Relaxed crystal structures

Zn2Ti3O8 (R-3m), relaxed in r2SCAN:
{"group": "R-3m", "cell": {"a": 5.96, "c": 14.122}, "sites": [["Ti", "9d", 0.5, 0, 0.5], ["Zn", "6c", 0, 0, 0.3853], ["O", "6c", 0, 0, 0.2435], ["O", "18h", 0.1554, -0.1554, 0.0969]]}

Ca2Ti3O8 (R-3m), relaxed in r2SCAN:
{"group": "R-3m", "cell": {"a": 5.969, "c": 15.613}, "sites": [["Ti", "9e", 0.5, 0, 0], ["Ca", "6c", 0, 0, 0.1486], ["O", "6c", 0, 0, 0.3981], ["O", "18h", -0.1827, 0.1827, 0.0681]]}

Sr3Ta2O8 (Pm), relaxed in r2SCAN:
{"group": "Pm", "cell": {"a": 9.108, "b": 3.881, "c": 5.827, "beta": 105.13}, "sites": [["Ta", "1a", 0.179, 0, 0.045], ["Ta", "1a", 0.8483, 0, 0.4225], ["Sr", "1b", 0.196, 0.5, 0.5644], ["Sr", "1b", 0.8378, 0.5, 0.9262], ["Sr", "1b", 0.4967, 0.5, 0.1796], ["O", "1b", 0.1621, 0.5, 0.026], ["O", "1b", 0.8761, 0.5, 0.4079], ["O", "1a", 0.3184, 0, 0.3531], ["O", "1a", 0.3466, 0, 0.9], ["O", "1a", 0.9937, 0, 0.1748], ["O", "1a", 0.0438, 0, 0.6928], ["O", "1a", 0.732, 0, 0.6408], ["O", "1a", 0.6802, 0, 0.1433]]}

Ca2Ti3O8 (Cmm2), relaxed in r2SCAN:
{"group": "Cmm2", "cell": {"a": 3.688, "b": 18.992, "c": 4.851}, "sites": [["Ti", "2a", 0, 0, 0.01], ["Ti", "4e", 0, 0.1864, 0.0497], ["Ca", "4e", 0, 0.4006, 0.5795], ["O", "2b", 0, 0.5, 0.8853], ["O", "2a", 0, 0, 0.3717], ["O", "4e", 0, 0.0978, 0.8885], ["O", "4e", 0, 0.2946, 0.9666], ["O", "4e", 0, 0.1663, 0.396]]}

Mg2Ti3O8 (C2/m), relaxed in r2SCAN:
{"group": "C2/m", "cell": {"a": 9.885, "b": 5.863, "c": 5.034, "beta": 101.48}, "sites": [["Ti", "2c", 0, 0, 0.5], ["Ti", "4g", 0, 0.2605, 0], ["Mg", "4i", 0.2886, 0, 0.4104], ["O", "8j", 0.1176, 0.2274, 0.3666], ["O", "4i", 0.1016, 0, 0.8668], ["O", "4i", 0.3956, 0, 0.1126]]}

Ca2Ti3O8 (P2/m), relaxed in r2SCAN:
{"group": "P2/m", "cell": {"a": 5.868, "b": 6.204, "c": 4.951, "beta": 110.58}, "sites": [["Ti", "1c", 0, 0, 0.5], ["Ti", "2i", 0, 0.2694, 0], ["Ca", "1d", 0.5, 0, 0], ["Ca", "1e", 0.5, 0.5, 0], ["O", "4o", 0.1994, 0.2247, 0.7665], ["O", "2m", 0.1889, 0, 0.2487], ["O", "2n", 0.2036, 0.5, 0.1982]]}
